Relaxed surfaces of CsBe6Si9P15 (Cmcm)

Miller indices refer to the conventional cell with roughly a = 3.6 Å, b = 87.1 Å, c = 7.2 Å. A slab's termination, or an adsorbate's site, needn't be the most stable one. Unless it was free, the lattice is the bulk crystal's, which may come from another functional.

A (191) slab (48 Be, 8 Cs, 120 P and 72 Si atoms), relaxed in r2SCAN+rVV10 with the first 100 atoms held:
248
Lattice="8.0612 0 0 -0.8689 45.9768 0 0 0 27.8559" pbc="T T F"
P 2.3 6.231 11.569
P 4.777 8.693 11.571
P 5.542 39.454 11.608
P -0.121 41.977 11.589
P 5.531 1.372 11.651
P 7.176 11.588 11.676
P 1.546 14.088 11.666
P 6.376 19.439 11.746
P 2.31 44.771 11.677
P 3.956 16.942 11.763
P 0.819 22.289 11.892
Cs 3.144 25.131 11.94
Si 2.341 32.559 11.869
Be 4.743 35.247 11.906
Si 7.162 37.916 11.947
Be 1.511 40.61 11.991
Si 3.945 43.27 12.036
Be 7.21 0.056 12.095
Si 2.093 2.496 12.334
Si 1.034 4.581 12.471
Be 3.978 7.021 12.71
Si 6.374 9.784 12.769
Be 0.747 12.444 12.814
Si 3.157 15.138 12.858
Be 5.577 17.807 12.899
Si -0.083 20.495 12.936
Cs 7.175 27.923 12.865
P 1.439 30.764 12.913
P 6.363 36.112 13.042
P -0.052 8.282 13.128
P 3.943 33.615 13.059
P 0.712 38.966 13.139
P 3.143 41.466 13.13
P 0.827 0.846 13.236
P 5.657 5.706 13.154
P 2.379 11.077 13.216
P 4.777 13.6 13.198
P 5.542 44.361 13.234
P 7.197 16.435 13.293
P 1.546 18.959 13.281
P 3.871 21.812 13.332
Si 3.144 29.344 13.336
Si 4.266 2.156 13.36
P 6.376 24.462 13.411
Si 5.546 32.058 13.382
Be -0.087 34.726 13.427
Si 2.323 37.412 13.468
Be 4.743 40.076 13.507
Si 7.139 42.771 13.543
Be 1.511 45.358 13.564
Be 7.21 6.685 14.292
Si 1.582 9.272 14.312
Be 3.978 11.967 14.349
Si 6.398 14.631 14.388
Be 0.747 17.317 14.429
P 2.345 27.581 14.445
Si 5.324 3.91 14.496
Si 3.175 19.985 14.474
Si 5.577 22.699 14.52
P 4.85 30.231 14.524
P 0.701 5.22 14.62
P 3.179 7.682 14.622
P 7.175 33.084 14.575
P 1.524 35.608 14.563
P 6.342 40.966 14.639
P 3.933 0.361 14.702
P 5.578 10.577 14.726
P -0.052 13.077 14.717
P 3.943 38.443 14.658
P 0.712 43.76 14.728
P 2.358 15.931 14.814
P 4.777 18.427 14.797
P 7.282 21.278 14.943
Si 0.743 31.548 14.92
Cs 1.546 24.12 14.991
Be 3.144 34.236 14.957
Si 5.564 36.905 14.998
Be -0.087 39.599 15.041
Si 2.346 42.259 15.087
Be 4.743 45.022 15.146
Si 0.494 1.485 15.385
Si 7.497 3.57 15.522
Be 2.38 6.01 15.761
Si 4.776 8.773 15.82
Be 7.21 11.433 15.865
Si 1.559 14.127 15.909
Be 3.978 16.796 15.95
Cs 5.577 26.912 15.916
Si 6.38 19.484 15.987
P -0.16 29.753 15.964
P 2.345 32.604 16.109
P 4.764 35.101 16.093
P 4.059 4.695 16.205
P 6.411 7.271 16.179
P 3.179 12.589 16.248
P 7.175 37.955 16.19
P 1.545 40.455 16.18
P 0.781 10.066 16.267
P 3.943 43.35 16.285
P 6.421 45.812 16.287
Cs 4.916 25.606 8.083
P 3.924 7.116 8.236
P 5.784 30.539 8.284
P 7.438 31.864 8.336
P 6.527 9.672 8.41
P 0.805 12.466 8.375
P 5.7 17.774 8.424
P 2.798 35.622 8.411
P 4.364 37.253 8.409
P 5.175 0.294 8.476
P 6.699 2.008 8.486
P 3.327 15.055 8.467
P -0.472 40.995 8.478
P 1.113 42.621 8.466
Be 2.968 8.893 8.568
P 0.01 20.342 8.56
P 2.377 23.274 8.645
Si 0.251 5.237 8.667
Si 4.545 10.467 8.654
Be -0.234 14.187 8.687
Si 1.325 15.8 8.74
Si 6.914 22.218 8.706
Be 4.306 19.037 8.988
Si 0.354 23.921 8.975
Be 6.116 36.432 9.184
Si 2.554 5.771 9.334
Si 3.836 33.928 9.289
Si 0.579 39.312 9.319
Be 2.868 41.811 9.273
Cs 0.868 28.886 9.44
Si 5.383 44.676 9.4
Be 0.417 1.319 9.451
Be 5.461 7.988 9.558
Si -0.082 10.906 9.635
Be 2.293 13.404 9.64
Si 4.782 16.229 9.728
Be 7.116 18.781 9.757
Si 1.445 21.563 9.765
P 2.996 31.917 9.793
Si 3.604 3.771 9.852
P -0.104 37.247 9.894
P 5.773 34.555 10.019
P 4.726 42.595 9.985
P 2.394 1.901 10.146
P 7.282 6.721 10.06
P 1.521 9.325 10.058
P 4.01 12.083 10.144
P 2.515 39.923 10.088
P 6.364 14.629 10.157
P 0.768 17.425 10.218
P -0.753 45.34 10.185
Si 5.856 3.124 10.296
P 3.112 20.026 10.297
P 5.416 22.782 10.289
P -0.319 25.499 10.323
Si 4.766 30.532 10.325
Si 7.242 32.872 10.334
Be 1.578 35.803 10.278
Si 3.995 38.254 10.414
Be 6.381 41.144 10.402
Be 4.017 0.411 10.464
Si 0.738 43.662 10.458
Be 0.735 7.718 11.212
Si 3.162 10.295 11.265
Be 5.588 12.969 11.288
P 3.919 28.694 11.279
Si 6.951 4.929 11.406
Si -0.076 15.651 11.353
Be 2.342 18.299 11.385
P 0.747 34.104 11.425
Si 4.787 20.982 11.453
Si 7.105 23.666 11.492
P 6.471 31.2 11.576
P 3.087 36.591 11.564
P 5.634 15.452 16.292
P 2.249 20.843 16.28
Si 2.639 1.137 16.449
P -0.088 17.939 16.431
Si 1.616 28.377 16.364
Si 3.934 31.061 16.403
Be 6.379 33.744 16.471
Si 0.736 36.392 16.503
P 4.802 23.349 16.576
Be 3.133 39.074 16.568
Si 5.559 41.748 16.591
Be -0.075 44.325 16.644
Be 5.572 5.655 17.392
Si -0.078 8.381 17.398
Si 4.726 13.789 17.442
Be 2.34 10.899 17.454
Si 1.479 19.171 17.522
Si 3.955 21.511 17.531
P 0.978 26.544 17.532
Si 3.734 2.942 17.56
Be 7.143 16.239 17.578
P 3.304 29.261 17.567
P 5.608 32.017 17.559
P -0.108 34.618 17.638
P 7.196 4.165 17.71
P 1.413 6.703 17.671
P 2.357 37.414 17.699
P 4.711 39.96 17.712
P 6.205 12.12 17.768
P 2.948 17.488 17.836
P 7.2 42.718 17.798
P 1.439 45.322 17.796
P 3.995 9.448 17.871
Si 5.986 2.295 18.003
P 0.764 14.796 17.961
P 5.725 20.126 18.063
Si 7.276 30.48 18.091
Be 1.604 33.262 18.098
Si 3.939 35.814 18.128
Be 6.428 38.639 18.215
Si 0.742 41.137 18.221
Be 3.26 44.055 18.298
Be 1.112 4.747 18.404
Cs -0.209 23.157 18.415
Si 7.036 0.295 18.522
Si 3.337 7.367 18.456
Si 0.081 12.731 18.537
Be 5.853 10.232 18.583
Si 4.885 18.114 18.567
Be 2.605 15.611 18.672
Si 0.305 28.122 18.88
Be 4.415 33.006 18.868
Si -0.665 36.243 19.115
Si 1.277 0.83 19.188
P 6.344 28.769 19.211
Si 1.807 29.825 19.15
Be 0.893 37.856 19.169
Si 4.176 41.575 19.201
P 0.65 31.701 19.296
Be 5.753 43.15 19.288
P 2.891 4.058 19.37
P 4.415 5.772 19.38
P 7.608 9.422 19.389
P 1.131 11.047 19.378
P 4.357 14.79 19.447
P 5.923 16.421 19.445
P 3.021 34.269 19.432
P 5.394 36.988 19.388
P 2.194 42.37 19.446
P 1.283 20.179 19.52
P -0.145 39.577 19.481
P 2.937 21.504 19.572
P 4.797 44.927 19.62
Cs 3.805 26.436 19.773

A (191) slab (48 Be, 8 Cs, 120 P and 72 Si atoms), relaxed in r2SCAN+rVV10 with the first 100 atoms held:
248
Lattice="8.0612 0 0 -0.8689 45.9768 0 0 0 27.8559" pbc="T T F"
P 2.3 6.231 11.569
P 4.777 8.693 11.571
P 5.542 39.454 11.608
P -0.121 41.977 11.589
P 5.531 1.372 11.651
P 7.176 11.588 11.676
P 1.546 14.088 11.666
P 6.376 19.439 11.746
P 2.31 44.771 11.677
P 3.956 16.942 11.763
P 0.819 22.289 11.892
Cs 3.144 25.131 11.94
Si 2.341 32.559 11.869
Be 4.743 35.247 11.906
Si 7.162 37.916 11.947
Be 1.511 40.61 11.991
Si 3.945 43.27 12.036
Be 7.21 0.056 12.095
Si 2.093 2.496 12.334
Si 1.034 4.581 12.471
Be 3.978 7.021 12.71
Si 6.374 9.784 12.769
Be 0.747 12.444 12.814
Si 3.157 15.138 12.858
Be 5.577 17.807 12.899
Si -0.083 20.495 12.936
Cs 7.175 27.923 12.865
P 1.439 30.764 12.913
P 6.363 36.112 13.042
P -0.052 8.282 13.128
P 3.943 33.615 13.059
P 0.712 38.966 13.139
P 3.143 41.466 13.13
P 0.827 0.846 13.236
P 5.657 5.706 13.154
P 2.379 11.077 13.216
P 4.777 13.6 13.198
P 5.542 44.361 13.234
P 7.197 16.435 13.293
P 1.546 18.959 13.281
P 3.871 21.812 13.332
Si 3.144 29.344 13.336
Si 4.266 2.156 13.36
P 6.376 24.462 13.411
Si 5.546 32.058 13.382
Be -0.087 34.726 13.427
Si 2.323 37.412 13.468
Be 4.743 40.076 13.507
Si 7.139 42.771 13.543
Be 1.511 45.358 13.564
Be 7.21 6.685 14.292
Si 1.582 9.272 14.312
Be 3.978 11.967 14.349
Si 6.398 14.631 14.388
Be 0.747 17.317 14.429
P 2.345 27.581 14.445
Si 5.324 3.91 14.496
Si 3.175 19.985 14.474
Si 5.577 22.699 14.52
P 4.85 30.231 14.524
P 0.701 5.22 14.62
P 3.179 7.682 14.622
P 7.175 33.084 14.575
P 1.524 35.608 14.563
P 6.342 40.966 14.639
P 3.933 0.361 14.702
P 5.578 10.577 14.726
P -0.052 13.077 14.717
P 3.943 38.443 14.658
P 0.712 43.76 14.728
P 2.358 15.931 14.814
P 4.777 18.427 14.797
P 7.282 21.278 14.943
Si 0.743 31.548 14.92
Cs 1.546 24.12 14.991
Be 3.144 34.236 14.957
Si 5.564 36.905 14.998
Be -0.087 39.599 15.041
Si 2.346 42.259 15.087
Be 4.743 45.022 15.146
Si 0.494 1.485 15.385
Si 7.497 3.57 15.522
Be 2.38 6.01 15.761
Si 4.776 8.773 15.82
Be 7.21 11.433 15.865
Si 1.559 14.127 15.909
Be 3.978 16.796 15.95
Cs 5.577 26.912 15.916
Si 6.38 19.484 15.987
P -0.16 29.753 15.964
P 2.345 32.604 16.109
P 4.764 35.101 16.093
P 4.059 4.695 16.205
P 6.411 7.271 16.179
P 3.179 12.589 16.248
P 7.175 37.955 16.19
P 1.545 40.455 16.18
P 0.781 10.066 16.267
P 3.943 43.35 16.285
P 6.421 45.812 16.287
Cs 4.915 25.618 8.093
P 3.919 7.112 8.237
P 5.803 30.428 8.312
P 7.38 31.848 8.316
P 6.527 9.672 8.409
P 0.805 12.466 8.375
P 5.7 17.773 8.423
P 2.799 35.625 8.414
P 4.365 37.254 8.411
P 5.174 0.294 8.476
P 6.7 2.004 8.49
P 3.328 15.055 8.467
P -0.472 40.998 8.476
P 1.115 42.621 8.467
Si 0.25 5.255 8.646
Be 2.967 8.891 8.569
P 0.007 20.349 8.563
Si 4.545 10.466 8.653
Be -0.234 14.187 8.687
Si 1.326 15.799 8.74
Si 6.9 22.223 8.684
P 2.375 23.279 8.657
Be 4.307 19.037 8.987
Si 0.35 23.917 8.982
Be 6.119 36.438 9.185
Si 2.551 5.768 9.34
Si 3.835 33.941 9.304
Si 0.581 39.314 9.315
Be 2.87 41.812 9.274
Cs 0.888 28.875 9.415
Si 5.384 44.676 9.399
Be 0.421 1.318 9.451
Be 5.46 7.986 9.558
Si -0.082 10.906 9.634
Be 2.294 13.403 9.64
Si 4.782 16.229 9.728
Si 3.607 3.761 9.821
Be 7.118 18.782 9.756
Si 1.445 21.559 9.767
P 3.015 31.923 9.799
P -0.103 37.25 9.895
P 5.78 34.559 10.016
P 4.727 42.595 9.985
P 7.279 6.725 10.059
P 1.52 9.326 10.059
P 4.01 12.082 10.145
P 2.516 39.924 10.089
P 2.395 1.897 10.15
P 6.364 14.63 10.157
P 0.769 17.425 10.218
P -0.752 45.341 10.182
Si 5.854 3.123 10.291
P 3.116 20.026 10.299
P 5.413 22.781 10.287
P -0.322 25.501 10.323
Si 4.765 30.514 10.334
Si 7.229 32.859 10.324
Be 1.573 35.804 10.28
Si 3.994 38.255 10.416
Be 6.382 41.145 10.401
Be 4.02 0.409 10.465
Si 0.738 43.663 10.458
Be 0.735 7.716 11.213
Si 3.162 10.294 11.266
Be 5.589 12.969 11.287
P 3.912 28.684 11.286
Si 6.949 4.93 11.404
Si -0.075 15.651 11.353
Be 2.342 18.299 11.385
P 0.742 34.095 11.415
Si 4.788 20.982 11.454
Si 7.1 23.666 11.492
P 6.469 31.193 11.58
P 3.086 36.59 11.564
P 5.635 15.453 16.292
P 2.252 20.85 16.276
P -0.082 17.948 16.44
Si 1.62 28.377 16.364
Si 3.932 31.061 16.402
Si 2.641 1.136 16.452
Be 6.378 33.744 16.471
Si 0.735 36.392 16.503
P 4.809 23.359 16.57
Be 3.132 39.074 16.569
Si 5.559 41.748 16.59
Be -0.075 44.326 16.643
Be 5.57 5.657 17.391
Si -0.079 8.38 17.398
Si 4.727 13.787 17.44
Be 2.339 10.898 17.455
Si 1.492 19.184 17.532
Si 3.955 21.528 17.521
P 0.981 26.542 17.533
Si 3.736 2.943 17.565
Be 7.148 16.239 17.576
P 3.308 29.262 17.569
P 5.605 32.017 17.557
P -0.109 34.618 17.638
P 7.195 4.169 17.705
P 1.411 6.702 17.674
P 2.357 37.412 17.699
P 4.71 39.961 17.711
P 6.205 12.119 17.767
P 2.941 17.484 17.84
P 7.201 42.717 17.797
P 1.442 45.318 17.797
P 3.994 9.448 17.871
Si 5.983 2.305 18.035
P 0.763 14.793 17.961
P 5.706 20.12 18.057
Si 7.276 30.484 18.089
Be 1.603 33.261 18.1
Si 3.939 35.814 18.128
Be 6.427 38.64 18.215
Si 0.742 41.137 18.221
Be 3.261 44.057 18.298
Be 1.108 4.748 18.405
Cs -0.229 23.168 18.441
Si 7.039 0.298 18.516
Si 3.337 7.367 18.457
Si 0.079 12.729 18.541
Be 5.851 10.231 18.582
Si 4.886 18.102 18.552
Be 2.602 15.605 18.671
Si 0.309 28.126 18.874
Be 4.414 33.005 18.869
Si -0.666 36.244 19.115
Si 1.279 0.811 19.21
P 6.346 28.764 19.199
Si 1.821 29.82 19.172
Be 0.893 37.856 19.169
Si 4.176 41.576 19.203
P 0.652 31.694 19.292
Be 5.754 43.152 19.287
P 2.89 4.062 19.366
P 4.416 5.773 19.38
P 7.606 9.422 19.389
P 1.131 11.045 19.38
P 4.356 14.789 19.445
P 5.922 16.418 19.442
P 3.021 34.27 19.433
P 5.393 36.988 19.389
P 2.194 42.371 19.447
P 1.34 20.195 19.54
P 2.917 21.615 19.544
P -0.145 39.577 19.481
P 4.802 44.931 19.619
Cs 3.805 26.425 19.763

A (131) slab (48 Be, 8 Cs, 120 P and 72 Si atoms), relaxed in r2SCAN+rVV10 with the first 92 atoms held:
248
Lattice="8.0612 0 0 2.3974 43.9082 0 0 0 28.8707" pbc="T T F"
P 5.645 7.719 12.063
P 8.044 15.237 12.077
Be 4.812 30.379 12.132
Si 7.208 38.079 12.165
Be 7.245 3.647 12.413
Si 1.603 11.439 12.468
P 6.518 26.372 12.543
P 3.214 4.967 12.559
P 5.624 12.8 12.613
P 8.843 34.274 12.563
P 3.134 41.809 12.555
Si 4.301 1.21 12.687
P 8.044 20.498 12.658
Si 2.411 27.742 12.656
Be 4.812 35.435 12.691
Be 7.245 8.826 12.985
Si 1.585 16.519 13.02
P 4.013 23.763 13.018
Si 7.756 43.051 12.989
P 0.862 2.452 13.121
P 3.214 9.987 13.113
P 5.539 17.889 13.133
P 6.433 31.462 13.063
P 8.843 39.294 13.117
Si 2.393 32.822 13.209
Be 4.812 40.614 13.263
Si 4.849 6.182 13.511
Be 7.245 13.882 13.544
P 0.783 7.544 13.644
P 4.013 29.024 13.6
P 6.412 36.542 13.613
P 3.214 15.088 13.677
Be 8.044 30.187 13.728
Si 2.416 37.9 13.781
Be 2.415 3.647 14.03
P 6.445 4.692 14.145
Si 4.825 11.263 14.061
Si 7.245 19.004 14.11
P 1.508 26.205 14.052
Si 9.93 42.932 14.063
P 0.804 12.623 14.215
Si 5.615 27.567 14.24
P 4.013 34.078 14.158
P 6.491 41.625 14.215
Cs 3.214 20.492 14.274
Be 8.044 35.289 14.292
Be 2.415 8.619 14.579
Si 4.843 16.341 14.63
Cs 7.245 23.416 14.597
P 3.968 2.283 14.656
P 6.445 9.83 14.713
P 9.655 31.286 14.656
P 4.013 39.217 14.725
Si 0.529 0.976 14.808
P 8.95 17.703 14.819
Si 3.214 24.904 14.761
Si 5.633 32.645 14.81
Be 8.044 40.261 14.841
Si 8.042 6.008 15.09
Be 2.415 13.721 15.143
P 7.245 28.82 15.194
P 9.676 36.364 15.227
P 4.047 7.366 15.257
P 6.445 14.885 15.271
Be 3.214 30.026 15.327
Si 5.61 37.726 15.36
Be 5.646 3.294 15.608
Si 8.066 11.086 15.662
P 4.92 26.019 15.738
P 9.596 41.456 15.75
P 1.616 4.615 15.753
P 4.026 12.447 15.808
P 7.245 33.921 15.757
Si 2.702 0.857 15.882
P 6.445 20.145 15.852
Si 8.874 27.389 15.851
Be 3.214 35.082 15.886
Be 5.646 8.473 16.18
Si 8.048 16.166 16.214
P 2.415 23.41 16.213
Si 6.158 42.698 16.183
P 7.325 2.1 16.316
P 1.616 9.635 16.308
P 3.941 17.537 16.328
P 4.834 31.109 16.257
P 7.245 38.941 16.312
Si 8.856 32.469 16.403
Be 3.214 40.262 16.458
Si 3.25 5.83 16.705
Be 5.646 13.529 16.738
P 2.415 28.671 16.794
P 4.813 36.189 16.808
Cs 2.413 26.813 6.948
P 4.405 31.555 8.299
P 6.442 3.437 8.362
P 0.945 11.215 8.365
P 6.759 39.374 8.447
P 3.309 18.816 8.486
Si 3.428 0.884 8.684
P 7.259 7.963 8.726
Be 5.353 8.709 8.71
P 1.9 15.476 8.701
P 2.946 29.863 8.659
P 5.42 37.572 8.691
Si 3.927 7.006 8.812
Si 7.972 16.244 8.917
Si 8.437 34.127 8.975
Be 2.927 41.903 8.954
Be 6.505 14.634 9.093
Si 5.767 26.39 9.096
P 1.875 20.188 9.223
P 7.875 26.876 9.161
P 2.484 34.713 9.204
P 7.574 12.756 9.332
Be 6.202 31.06 9.272
P 4.918 42.618 9.348
P 5.065 5.036 9.436
Si 8.604 38.749 9.392
Si 5.698 1.515 9.514
Be 0.282 3.582 9.494
Si 2.774 11.579 9.542
Be 6.596 35.867 9.542
P 5.205 24.35 9.596
Be 0.66 9.185 9.705
Si 4.226 28.221 9.652
P 2.491 39.798 9.73
Si 9.434 43.378 9.701
P 2.307 2.619 9.811
P 4.698 10.431 9.77
Si 3.181 16.963 9.797
P 8.081 31.961 9.759
P 7.233 18.115 9.894
Si 3.909 33.092 9.932
Be 6.38 41.051 10.064
Si 6.547 6.565 10.292
P 2.397 7.813 10.32
Be 0.808 14.257 10.318
P 4.9 15.442 10.379
Be 1.698 30.578 10.401
P 5.82 29.436 10.541
P 8.186 36.878 10.517
Si 4.171 38.313 10.461
Cs 5.08 21.023 10.691
Cs 8.984 23.733 10.723
Be 3.921 3.871 10.823
P 3.034 26.689 10.835
Si 6.424 11.567 10.864
P 5.592 34.421 10.862
P 8.099 5.068 10.979
Si 8.897 19.222 11.002
P 8.115 42.017 10.988
Si 3.438 43.348 10.963
P 2.421 13.074 11.106
Si 7.345 27.915 11.058
Be 9.791 35.617 11.1
Be 3.984 8.943 11.351
P 5.535 2.594 11.493
P 8.046 10.128 11.524
Si 6.435 16.698 11.468
P 3.186 31.656 11.498
Si 4.691 25.328 11.568
Si 7.216 33.003 11.598
P 5.623 39.644 11.558
Be 9.643 40.625 11.615
Si 2.124 1.35 11.66
P 2.552 17.984 11.705
Si 1.619 6.368 11.888
Be 4.082 14.128 11.939
P 8.931 29.223 11.961
P 3.297 36.79 11.976
P 7.162 7.119 16.895
P 1.528 14.685 16.91
Be 6.377 29.78 16.932
Si 8.84 37.54 16.983
P 7.906 25.924 17.166
Si 8.335 42.558 17.211
Be 0.816 3.283 17.256
P 4.835 4.264 17.313
Si 3.242 10.905 17.273
Si 5.767 18.58 17.303
P 2.412 33.78 17.347
P 7.273 12.253 17.373
Si 4.023 27.21 17.403
P 4.923 41.314 17.378
Be 6.475 34.965 17.52
Be 0.668 8.291 17.771
Si 3.113 15.993 17.812
P 8.038 30.834 17.765
Si 7.021 0.56 17.908
P 2.344 1.891 17.883
Si 1.562 24.686 17.869
P 2.36 38.84 17.891
P 4.867 9.487 18.009
P 7.425 17.219 18.036
Si 4.035 32.341 18.006
Be 6.538 40.037 18.047
Cs 1.475 20.176 18.147
Cs 5.379 22.885 18.18
P 4.638 14.472 18.329
Si 6.288 5.595 18.409
P 2.273 7.03 18.354
Be 8.761 13.33 18.469
P 5.558 28.466 18.492
Be 9.651 29.651 18.553
P 8.061 36.095 18.55
Si 3.912 37.343 18.579
Be 4.079 2.857 18.806
Si 6.55 10.816 18.938
P 3.226 25.793 18.977
P 7.968 4.11 19.14
P 2.378 11.947 19.112
Si 7.278 26.945 19.073
P 5.761 33.477 19.101
P 8.152 41.289 19.059
Si 1.025 0.53 19.17
Si 6.233 15.687 19.218
Be 9.799 34.723 19.165
Be 3.862 8.041 19.329
P 5.254 19.558 19.275
Si 7.685 32.33 19.329
P 5.393 38.873 19.435
Be 10.177 40.326 19.377
Si 4.761 42.393 19.357
P 5.541 1.29 19.522
Si 1.855 5.159 19.478
P 2.884 31.152 19.539
Be 4.257 12.848 19.599
P 8.583 23.72 19.648
P 7.975 9.196 19.667
P 2.584 17.032 19.709
Si 4.692 17.518 19.774
Be 3.953 29.274 19.777
Be 7.532 2.005 19.917
Si 2.022 9.781 19.896
Si 2.487 27.664 19.953
P 3.2 35.945 20.144
Si 6.532 36.903 20.059
P 5.039 6.336 20.18
P 7.513 14.045 20.212
P 8.558 28.432 20.17
Be 5.106 35.199 20.161
Si 7.03 43.024 20.187
P 3.7 4.534 20.423
P 7.149 25.092 20.385
P 9.514 32.693 20.506
P 4.017 40.472 20.509
P 6.053 12.353 20.571
Cs 8.046 17.095 21.922

A (130) slab (36 Be, 6 Cs, 90 P and 54 Si atoms), relaxed in r2SCAN+rVV10 with the first 70 atoms held:
186
Lattice="7.218 0 0 0 43.9736 0 0 0 26.8638" pbc="T T F"
Be 1.804 14.272 11.549
Be 5.413 14.256 11.547
Si 4.2 43.41 11.527
Si 6.627 43.41 11.527
Si 0.591 1.443 11.774
Si 3.018 1.443 11.774
Be 1.804 30.596 11.754
Be 5.413 30.58 11.752
P 3.614 31.765 11.899
P 7.213 31.765 11.899
P 0.1 18.165 12.029
P 3.509 18.165 12.029
P 5.413 5.036 12.218
P 1.804 5.135 12.23
Si 5.413 19.371 12.178
Si 3.63 6.438 12.391
Si 7.197 6.438 12.391
Be 1.804 35.645 12.377
Be 5.413 35.675 12.381
P 0.018 36.837 12.524
P 3.591 36.837 12.524
Cs 5.413 23.776 12.721
P 1.804 23.947 12.742
P 1.804 10.148 12.848
P 5.413 10.167 12.851
Si 0.005 11.509 13.016
Si 3.604 11.509 13.016
Be 5.413 40.64 12.993
Be 1.804 40.816 13.015
Si 0.015 27.832 13.222
Si 3.594 27.832 13.222
P 3.679 41.917 13.151
P 7.148 41.917 13.151
P 1.804 29.199 13.39
P 5.413 29.172 13.387
P 1.804 15.241 13.477
P 5.413 15.214 13.473
Si 3.624 16.581 13.642
Si 7.203 16.581 13.642
P 0.07 2.496 13.713
P 3.539 2.496 13.713
Be 5.413 3.597 13.848
Si 3.614 32.904 13.847
Si 7.213 32.904 13.847
Be 1.804 3.774 13.87
P 1.804 34.246 14.013
P 5.413 34.265 14.015
P 5.413 20.466 14.121
Cs 1.804 20.637 14.142
P 3.627 7.576 14.339
P 7.2 7.576 14.339
Be 1.804 8.738 14.483
Be 5.413 8.768 14.486
Si 0.021 37.976 14.473
Si 3.588 37.976 14.473
P 5.413 39.278 14.634
P 1.804 39.377 14.646
Si 1.804 25.042 14.686
P 3.709 26.248 14.835
P 7.118 26.248 14.835
P 0.005 12.648 14.965
P 3.604 12.648 14.965
Be 1.804 13.833 15.111
Be 5.413 13.817 15.109
Si 4.2 42.97 15.089
Si 6.627 42.97 15.089
Si 0.591 1.003 15.337
Si 3.018 1.003 15.337
Be 5.413 30.141 15.315
Be 1.804 30.157 15.317
P 3.694 18.333 8.322
P 7.133 18.333 8.322
P 3.652 32.192 8.309
P 7.175 32.192 8.309
P 1.804 5.479 8.388
P 5.413 5.403 8.456
Cs 5.413 25.038 8.498
Be 5.413 31.1 8.571
Be 1.804 31.322 8.601
Si 0.672 0.871 8.812
Si 2.937 0.871 8.812
P 1.804 26.326 8.908
P 0.008 37.398 8.884
P 3.601 37.398 8.884
P 1.804 10.588 9.037
P 5.413 10.598 9.027
Si 3.611 6.426 9.217
Si 7.216 6.426 9.217
Si 5.413 19.332 9.185
P 5.413 29.06 9.227
Be 1.804 36.385 9.251
Be 5.413 36.406 9.252
P 0.031 42.683 9.479
P 3.578 42.683 9.479
Be 5.413 41.577 9.62
Si 0.219 28.01 9.672
Si 3.39 28.01 9.672
Si 0 11.605 9.81
Si 3.609 11.605 9.81
P 5.413 15.525 9.82
P 1.804 15.605 9.821
P 1.804 29.585 9.805
Be 1.804 41.592 9.93
P 0.058 2.728 10.03
P 3.551 2.728 10.03
Si 3.646 16.9 10.094
Si 7.181 16.9 10.094
Be 5.413 3.905 10.232
Be 1.804 4.062 10.203
Cs 1.804 20.931 10.205
Si 3.622 33.304 10.192
Si 7.205 33.304 10.192
P 1.804 34.631 10.436
P 5.413 34.659 10.451
P 5.413 20.976 10.608
P 3.619 8.018 10.742
P 7.208 8.018 10.742
Si 0 38.425 10.793
Si 3.609 38.425 10.793
Be 1.804 9.21 10.874
Be 5.413 9.235 10.863
P 5.413 39.841 10.981
P 1.804 39.818 11.073
Si 1.804 25.658 11.259
P 0.003 13.097 11.419
P 3.606 13.097 11.419
P 3.793 26.649 11.38
P 7.034 26.649 11.38
P 3.612 31.316 15.444
P 7.215 31.316 15.444
P 0.184 17.764 15.484
P 3.425 17.764 15.484
Si 5.413 18.755 15.605
P 5.413 4.595 15.791
P 1.804 4.572 15.883
Be 1.804 35.178 16
Be 5.413 35.203 15.99
Si 0 5.988 16.071
Si 3.609 5.988 16.071
P 0.01 36.395 16.122
P 3.599 36.395 16.122
P 1.804 23.437 16.256
P 1.804 9.754 16.412
P 5.413 9.782 16.427
Be 1.804 40.508 16.631
Si 0.013 11.109 16.672
Si 3.596 11.109 16.672
Cs 5.413 23.483 16.659
Be 5.413 40.351 16.66
Si 0.037 27.513 16.77
Si 3.572 27.513 16.77
P 3.667 41.685 16.834
P 7.16 41.685 16.834
Be 5.413 2.821 16.934
P 5.413 28.808 17.042
P 1.804 28.888 17.043
P 5.413 14.828 17.059
Si 0 32.808 17.054
Si 3.609 32.808 17.054
Be 1.804 2.836 17.244
Si 3.828 16.403 17.192
Si 6.999 16.403 17.192
P 3.64 1.731 17.384
P 7.187 1.731 17.384
Be 1.804 8.007 17.612
Be 5.413 8.028 17.613
P 1.804 15.353 17.637
Si 0.002 37.987 17.646
Si 3.607 37.987 17.646
Si 1.804 25.081 17.679
P 1.804 33.815 17.836
P 5.413 33.825 17.826
P 3.617 7.015 17.98
P 7.21 7.015 17.98
P 5.413 18.087 17.956
Si 4.281 43.542 18.051
Si 6.546 43.542 18.051
Be 5.413 13.091 18.263
Be 1.804 13.313 18.293
Cs 1.804 19.375 18.366
P 1.804 39.01 18.407
P 0.085 26.08 18.542
P 3.524 26.08 18.542
P 5.413 38.934 18.476
P 0.043 12.221 18.554
P 3.566 12.221 18.554
